Relaxed point defects in NbZr2Hf2C4N (R-3m)

Each is one defect in a periodic cell, named by the atoms that it adds and removes. Nearby atoms may have rearranged, and its site needn't be the most stable one. Unless it was free, the lattice is the bulk crystal's, which may come from another functional.

Cu in place of one Hf atom (C36CuHf17N9Nb9Zr18), relaxed in r2SCAN:
90
Lattice="4.8944 8.4774 0 -9.7888 0 0 -1.6315 0.9419 13.2883" pbc="T T T"
Nb -4.905 2.835 0.002
Nb -1.615 2.836 0.003
Nb -3.259 5.695 0.024
Nb -4.854 8.458 0.026
Nb -1.665 8.457 0.025
Nb 1.634 8.463 0.003
C -8.154 0.975 1.213
C -4.919 6.579 1.212
C -1.601 6.579 1.211
C -4.902 0.937 1.272
C -1.618 0.937 1.272
C -6.515 3.764 1.268
C -3.26 3.781 1.272
C -0.005 3.765 1.267
C 1.634 6.604 1.267
Hf -6.544 1.853 2.577
Hf -3.259 1.885 2.589
Hf 0.024 1.853 2.577
Hf -4.875 4.745 2.576
Hf -1.645 4.744 2.578
Hf 1.634 4.711 2.569
Hf -0.034 7.535 2.578
Hf 3.304 7.534 2.577
Cu -3.262 7.538 3.225
C -8.154 2.817 3.954
C -4.893 2.828 3.966
C -1.628 2.828 3.965
C -3.26 5.599 4.015
C -6.514 5.658 3.954
C -0.006 5.658 3.954
C -4.938 8.506 4.014
C -1.582 8.506 4.015
C 1.634 8.478 3.965
Zr -8.155 0.939 5.248
Zr -6.52 3.767 5.247
Zr 0 3.767 5.246
Zr -4.887 6.597 5.247
Zr -1.633 6.597 5.245
Zr 1.635 6.598 5.246
Zr -4.896 0.941 5.253
Zr -1.624 0.941 5.253
Zr -3.261 3.774 5.252
N -6.522 1.892 6.646
N 0.002 1.891 6.647
N -8.153 4.71 6.635
N -4.897 4.708 6.646
N -1.624 4.707 6.646
N -3.261 7.537 6.645
N 0.008 7.535 6.646
N 3.26 7.535 6.647
N -3.26 1.886 6.651
Zr -8.155 2.827 8.018
Zr -4.893 2.828 8.032
Zr -1.627 2.827 8.026
Zr -6.523 5.654 8.018
Zr -3.261 5.654 8.019
Zr 0.003 5.653 8.014
Zr -4.893 8.48 8.021
Zr -1.629 8.479 8.019
Zr 1.635 8.477 8.026
C -8.155 0.944 9.318
C -4.892 0.946 9.318
C -1.629 0.944 9.32
C -6.521 3.768 9.316
C -3.262 3.768 9.318
C 0.003 3.769 9.309
C -4.892 6.595 9.318
C -1.629 6.595 9.31
C 1.634 6.595 9.309
Hf -9.786 1.886 10.698
Hf -6.527 1.884 10.702
Hf -3.258 1.884 10.704
Hf -8.151 4.709 10.676
Hf -4.892 4.715 10.702
Hf -1.633 4.71 10.676
Hf -6.524 7.536 10.698
Hf -3.26 7.537 10.696
Hf 0.002 7.541 10.675
C -8.156 2.832 12.009
C -4.892 2.828 12.019
C -1.626 2.832 12.01
C -6.528 5.653 12.009
C -3.255 5.653 12.009
C 0.002 5.653 12.001
C -4.891 8.479 12.023
C -1.626 8.475 12.009
C 1.631 8.474 12.01
Nb 0.003 3.789 13.248
Nb -1.612 6.586 13.248
Nb 1.617 6.586 13.248

Cu in place of one Zr atom (C36CuHf18N9Nb9Zr17), relaxed in r2SCAN:
90
Lattice="4.8944 8.4774 0 -9.7888 0 0 -1.6315 0.9419 13.2883" pbc="T T T"
Nb -4.898 2.828 0.008
Nb -1.628 2.825 0.008
Nb 1.634 8.474 0.008
C -8.158 0.942 1.27
C -4.892 0.946 1.265
C -1.632 0.943 1.269
C -6.523 3.766 1.264
C -3.265 3.764 1.265
C 0 3.765 1.262
C -4.895 6.594 1.27
C -1.633 6.594 1.266
C 1.634 6.595 1.262
Hf -6.529 1.881 2.595
Hf -3.26 1.882 2.594
Hf 0.001 1.881 2.594
Hf -4.893 4.714 2.595
Hf -1.636 4.709 2.576
Hf 1.636 4.707 2.577
Hf -3.263 7.536 2.591
Hf -0.002 7.539 2.576
Hf 3.266 7.536 2.594
C 0.001 5.651 3.932
C -8.152 2.824 3.959
C -4.895 2.826 3.971
C -1.636 2.823 3.961
C -6.522 5.648 3.959
C -3.267 5.649 3.959
C -4.894 8.477 3.974
C -1.631 8.482 3.959
C 1.632 8.482 3.961
Zr 0 3.771 5.239
Zr -1.628 6.592 5.242
Zr 1.628 6.592 5.239
Zr -8.181 0.928 5.302
Zr -4.894 0.934 5.262
Zr -1.608 0.928 5.304
Zr -6.533 3.772 5.258
Zr -3.256 3.772 5.262
Zr -4.895 6.621 5.302
N 0 1.988 6.546
N -3.172 7.483 6.547
N 3.173 7.483 6.546
N -6.54 1.875 6.647
N -3.25 1.876 6.645
N -4.894 4.726 6.647
N -1.628 4.712 6.63
N 1.628 4.712 6.63
N 0 7.531 6.63
Zr -8.182 2.783 8.016
Zr -4.895 2.826 8.032
Zr -1.606 2.783 8.015
Zr -6.501 5.695 8.016
Zr -3.288 5.695 8.015
Zr 0 5.651 8.002
Zr -1.682 8.477 8.015
Zr 1.681 8.477 8.015
Cu -4.896 8.478 8.639
C -4.894 0.935 9.306
C -6.533 3.772 9.305
C -3.257 3.771 9.306
C 0 3.76 9.31
C -1.638 6.597 9.311
C 1.638 6.597 9.31
C -8.115 0.967 9.351
C -1.675 0.967 9.351
C -4.894 6.544 9.351
Hf -9.79 1.881 10.688
Hf -6.53 1.882 10.691
Hf -3.259 1.881 10.69
Hf -8.154 4.708 10.687
Hf -4.895 4.714 10.691
Hf -1.635 4.707 10.686
Hf -6.524 7.538 10.688
Hf -3.266 7.537 10.687
Hf 0 7.54 10.686
C -8.159 2.831 12.017
C -4.894 2.826 12.006
C -1.63 2.83 12.016
C -6.531 5.651 12.017
C -3.258 5.651 12.015
C 0 5.652 12.011
C -4.895 8.478 12.01
C -1.628 8.474 12.015
C 1.628 8.474 12.016
Nb -8.158 0.944 13.282
Nb -1.634 0.943 13.287
Nb 0 3.766 13.284
Nb -4.896 6.593 13.282
Nb -1.631 6.593 13.28
Nb 1.633 6.594 13.284

Cu in place of one Nb atom (C36CuHf18N9Nb8Zr18), relaxed in r2SCAN:
90
Lattice="4.8944 8.4774 0 -9.7888 0 0 -1.6315 0.9419 13.2883" pbc="T T T"
Nb -4.893 2.825 0.017
Nb -1.628 2.777 0.01
Nb 1.614 2.815 0.003
Nb -3.303 5.679 0.014
Nb 3.284 5.702 0.003
Nb -1.649 8.468 0.006
Nb 1.686 8.471 0.002
C -4.899 0.946 1.275
C -8.087 0.982 1.313
C -1.71 0.981 1.29
C -6.525 3.764 1.275
C -3.271 3.764 1.275
C 0 3.763 1.27
C -4.899 6.509 1.291
C -1.636 6.596 1.27
C 1.633 6.594 1.272
Hf -6.522 1.887 2.607
Hf -3.283 1.891 2.616
Hf -0.007 1.863 2.564
Hf -4.899 4.689 2.617
Hf -1.638 4.705 2.586
Hf 1.636 4.71 2.589
Hf -3.285 7.539 2.563
Hf 0.004 7.539 2.588
Hf 3.281 7.545 2.559
C -4.898 8.476 3.946
C -8.162 2.826 3.971
C -4.899 2.824 3.986
C -1.634 2.824 3.972
C -6.529 5.649 3.969
C -3.265 5.65 3.972
C -0.001 5.65 3.965
C -1.634 8.474 3.972
C 1.629 8.476 3.971
Zr -8.166 0.937 5.258
Zr -4.897 0.935 5.281
Zr -1.633 0.939 5.257
Zr -6.533 3.768 5.284
Zr -3.26 3.768 5.283
Zr -0.004 3.764 5.259
Zr -4.897 6.595 5.257
Zr -1.636 6.593 5.255
Zr 1.633 6.596 5.26
N -0.002 1.882 6.645
N -1.634 4.708 6.641
N 1.628 4.709 6.648
N -3.266 7.534 6.64
N -0.003 7.532 6.642
N 3.261 7.534 6.647
N -6.53 1.882 6.653
N -3.265 1.882 6.655
N -4.899 4.708 6.653
Zr -8.157 2.824 8.027
Zr -4.893 2.823 8.039
Zr -1.636 2.82 8.03
Zr -3.272 5.648 8.015
Zr 0.001 5.648 8.008
Zr -6.527 5.654 8.033
Zr -4.901 8.476 8.029
Zr -1.636 8.481 8.011
Zr 1.63 8.477 8.035
C -8.158 0.942 9.318
C -4.897 0.94 9.323
C -1.63 0.941 9.342
C -6.527 3.768 9.328
C -3.265 3.765 9.324
C 0.001 3.768 9.319
C -4.899 6.593 9.323
C -1.636 6.59 9.31
C 1.629 6.591 9.324
Hf -9.792 1.883 10.705
Hf -6.522 1.878 10.707
Hf -3.246 1.866 10.735
Hf -8.161 4.717 10.706
Hf -4.891 4.713 10.709
Hf -1.634 4.714 10.685
Hf -3.261 7.531 10.686
Hf -0.021 7.522 10.679
Hf -6.533 7.558 10.734
C -8.155 2.828 12.021
C -4.892 2.822 12.024
C -1.632 2.895 11.995
C -6.528 5.656 12.024
C -3.259 5.653 12.021
C -0.009 5.65 12.02
C -4.833 8.441 11.995
C 1.549 8.431 12.007
C -1.636 8.469 12.019
Cu -10.953 1.207 13.147
Nb -1.638 6.592 13.276

Cu in place of one C atom (C35CuHf18N9Nb9Zr18), relaxed in r2SCAN:
90
Lattice="4.8944 8.4774 0 -9.7888 0 0 -1.6315 0.9419 13.2883" pbc="T T T"
Nb -8.153 2.804 0.005
Nb -6.502 5.664 0.005
Nb -0.02 5.666 0.007
Nb -6.361 0.095 0.094
Nb -0.159 0.095 0.093
Nb -3.26 5.467 0.094
C -4.884 0.947 1.297
C -1.636 0.948 1.297
C -8.153 0.957 1.275
C -6.528 3.772 1.274
C -3.259 3.762 1.296
C 0.006 3.773 1.275
C -4.903 6.587 1.274
C -1.615 6.587 1.277
C 1.633 6.59 1.275
Hf -6.531 1.898 2.621
Hf -3.261 1.885 2.599
Hf 0.012 1.896 2.62
Hf -4.906 4.712 2.621
Hf -1.615 4.712 2.62
Hf 1.636 4.71 2.585
Hf -3.259 7.536 2.559
Hf 0.009 7.525 2.62
Hf 3.261 7.524 2.62
C -8.155 2.826 3.972
C -4.892 2.827 3.973
C -1.627 2.827 3.975
C -6.522 5.654 3.972
C -3.26 5.653 3.973
C 0.002 5.653 3.974
C -4.892 8.479 3.974
C -1.629 8.479 3.973
C 1.635 8.478 3.975
Zr -8.156 0.938 5.263
Zr -4.891 0.944 5.267
Zr -1.626 0.942 5.26
Zr -6.524 3.77 5.272
Zr -3.261 3.768 5.267
Zr 0.005 3.77 5.267
Zr -4.888 6.599 5.264
Zr -1.631 6.596 5.266
Zr 1.634 6.593 5.267
N -6.521 1.885 6.639
N -3.263 1.887 6.636
N 0.003 1.886 6.639
N -4.891 4.709 6.639
N -1.629 4.713 6.633
N 1.632 4.712 6.635
N -3.258 7.536 6.631
N 0.001 7.536 6.633
N 3.265 7.536 6.638
Zr -8.144 2.825 8.003
Zr -4.894 2.828 8.03
Zr -1.638 2.826 8.004
Zr -6.516 5.645 8.003
Zr -3.268 5.645 8.003
Zr 0.002 5.653 8.007
Zr -4.894 8.48 8.039
Zr -1.626 8.49 8.003
Zr 1.631 8.487 8.004
C -8.148 0.947 9.312
C -4.892 0.948 9.314
C -1.636 0.948 9.311
C -6.519 3.767 9.315
C -3.264 3.767 9.313
C 0.002 3.775 9.314
C -4.892 6.587 9.312
C -1.625 6.593 9.313
C 1.629 6.594 9.314
Hf -9.786 2.003 10.602
Hf -6.625 7.478 10.602
Hf -3.16 7.479 10.601
Hf -6.531 1.882 10.689
Hf -3.253 1.881 10.688
Hf -8.151 4.709 10.696
Hf -4.892 4.72 10.689
Hf -1.633 4.71 10.698
Hf 0.002 7.541 10.698
C -8.148 2.835 12.019
C -4.893 2.828 12.013
C -1.635 2.835 12.019
C -6.526 5.644 12.019
C -3.256 5.644 12.019
C 0.004 5.653 12.022
C -1.619 8.48 12.019
C 1.624 8.48 12.019
Cu -4.892 8.48 12.087
Nb -6.545 3.782 13.279
Nb -3.238 3.781 13.279
Nb 0.004 9.396 13.279

Cu in place of one N atom (C36CuHf18N8Nb9Zr18), relaxed in r2SCAN:
90
Lattice="4.8944 8.4774 0 -9.7888 0 0 -1.6315 0.9419 13.2883" pbc="T T T"
Nb -3.266 0.004 0.007
Nb -4.894 2.826 0
Nb -1.636 2.826 0.007
Nb -3.259 5.658 0
Nb -0.003 5.653 -0.001
Nb -4.891 8.476 0.001
Nb -1.635 8.471 0
C -8.158 0.942 1.263
C -4.888 0.944 1.265
C -1.637 0.945 1.265
C -6.527 3.768 1.263
C -3.262 3.761 1.265
C -0.001 3.768 1.263
C -4.894 6.594 1.263
C -1.631 6.593 1.261
C 1.63 6.594 1.263
Hf -6.516 1.883 2.578
Hf -3.265 1.885 2.598
Hf -0.008 1.886 2.577
Hf -4.889 4.701 2.578
Hf -1.635 4.702 2.578
Hf 1.632 4.709 2.588
Hf -3.263 7.535 2.598
Hf 0.005 7.543 2.578
Hf 3.258 7.541 2.577
C -8.159 2.844 3.936
C -6.543 5.644 3.936
C -3.263 5.641 3.942
C 0.016 5.642 3.936
C -4.904 8.483 3.943
C -1.622 8.483 3.942
C -4.89 2.823 3.961
C -1.635 2.823 3.961
C 1.632 8.481 3.961
Zr -8.157 1.055 5.191
Zr -4.992 6.537 5.191
Zr -1.532 6.536 5.194
Zr -4.904 0.937 5.261
Zr -1.623 0.937 5.26
Zr -6.516 3.762 5.281
Zr -3.264 3.779 5.261
Zr -0.009 3.762 5.282
Zr 1.632 6.604 5.282
N -6.512 1.907 6.644
N -3.264 1.884 6.64
N -0.014 1.906 6.642
N -8.157 4.709 6.649
N -4.908 4.686 6.644
N -1.617 4.687 6.646
Cu -3.263 7.535 6.644
N 0.027 7.534 6.646
N 3.236 7.537 6.642
Zr -8.156 2.815 8.027
Zr -4.904 2.831 8.007
Zr -1.623 2.832 8.006
Zr -6.516 5.656 8.027
Zr -0.008 5.656 8.028
Zr 1.631 8.467 8.006
Zr -3.263 5.538 8.097
Zr -4.993 8.535 8.095
Zr -1.534 8.534 8.097
C -8.157 0.953 9.346
C -6.531 3.77 9.327
C 0.003 3.77 9.328
C -4.904 6.588 9.346
C -1.622 6.588 9.345
C 1.631 6.59 9.328
C -4.878 0.95 9.352
C -1.648 0.951 9.352
C -3.261 3.749 9.352
Hf -9.785 1.891 10.71
Hf -6.531 1.892 10.71
Hf -3.264 1.884 10.7
Hf -8.156 4.709 10.69
Hf -4.905 4.71 10.71
Hf -1.624 4.708 10.711
Hf -6.531 7.528 10.71
Hf -3.263 7.536 10.691
Hf 0.005 7.529 10.711
C -8.158 2.832 12.024
C -4.894 2.825 12.025
C -1.63 2.825 12.026
C -6.532 5.649 12.024
C 0.006 5.648 12.024
C -3.263 5.652 12.025
C -4.895 8.478 12.027
C -1.632 8.477 12.025
C 1.633 8.477 12.026
Nb -9.784 3.767 13.281
Nb -8.155 6.59 13.281
